Relaxed crystal structures

YCo3Ni2 (P6/mmm), relaxed in r2SCAN:
{"group": "P6/mmm", "cell": {"a": 4.862, "c": 3.995}, "sites": [["Y", "1a", 0, 0, 0], ["Co", "3g", 0.5, 0, 0.5], ["Ni", "2c", "1/3", "2/3", 0]]}

MgCoZn (Imma), relaxed in r2SCAN:
{"group": "Imma", "cell": {"a": 4.919, "b": 5.04, "c": 6.987}, "sites": [["Mg", "4e", 0, 0.25, 0.6165], ["Co", "4c", 0.25, 0.25, 0.25], ["Zn", "4a", 0, 0, 0]]}

MgCoZn (P4122), relaxed in r2SCAN:
{"group": "P4_122", "cell": {"a": 5.015, "c": 6.929}, "sites": [["Co", "4a", 0, 0.2181, 0], ["Zn", "4b", 0.5, 0.2332, 0], ["Mg", "4c", 0.2464, 0.2464, 0.375]]}

MnCo4Ga5 (P4/mmm), relaxed in r2SCAN:
{"group": "P4/mmm", "cell": {"a": 2.888, "c": 14.476}, "sites": [["Mn", "1a", 0, 0, 0], ["Co", "2g", 0, 0, 0.2092], ["Co", "2g", 0, 0, 0.4034], ["Ga", "1d", 0.5, 0.5, 0.5], ["Ga", "2h", 0.5, 0.5, 0.1142], ["Ga", "2h", 0.5, 0.5, 0.3069]]}

YZrCo6B4 (Pmmm), relaxed in r2SCAN:
{"group": "Pmmm", "cell": {"a": 2.936, "b": 4.972, "c": 8.617}, "sites": [["Y", "1a", 0, 0, 0], ["Zr", "1g", 0, 0.5, 0.5], ["Co", "1d", 0.5, 0, 0.5], ["Co", "1f", 0.5, 0.5, 0], ["Co", "4v", 0.5, 0.2531, 0.2553], ["B", "2q", 0, 0, 0.335], ["B", "2r", 0, 0.5, 0.1685]]}

YZrCo6B4 (P6/mmm), relaxed in r2SCAN:
{"group": "P6/mmm", "cell": {"a": 4.948, "c": 5.937}, "sites": [["Y", "1a", 0, 0, 0], ["Zr", "1b", 0, 0, 0.5], ["Co", "6i", 0.5, 0, 0.2544], ["B", "2c", "1/3", "2/3", 0], ["B", "2d", "1/3", "2/3", 0.5]]}
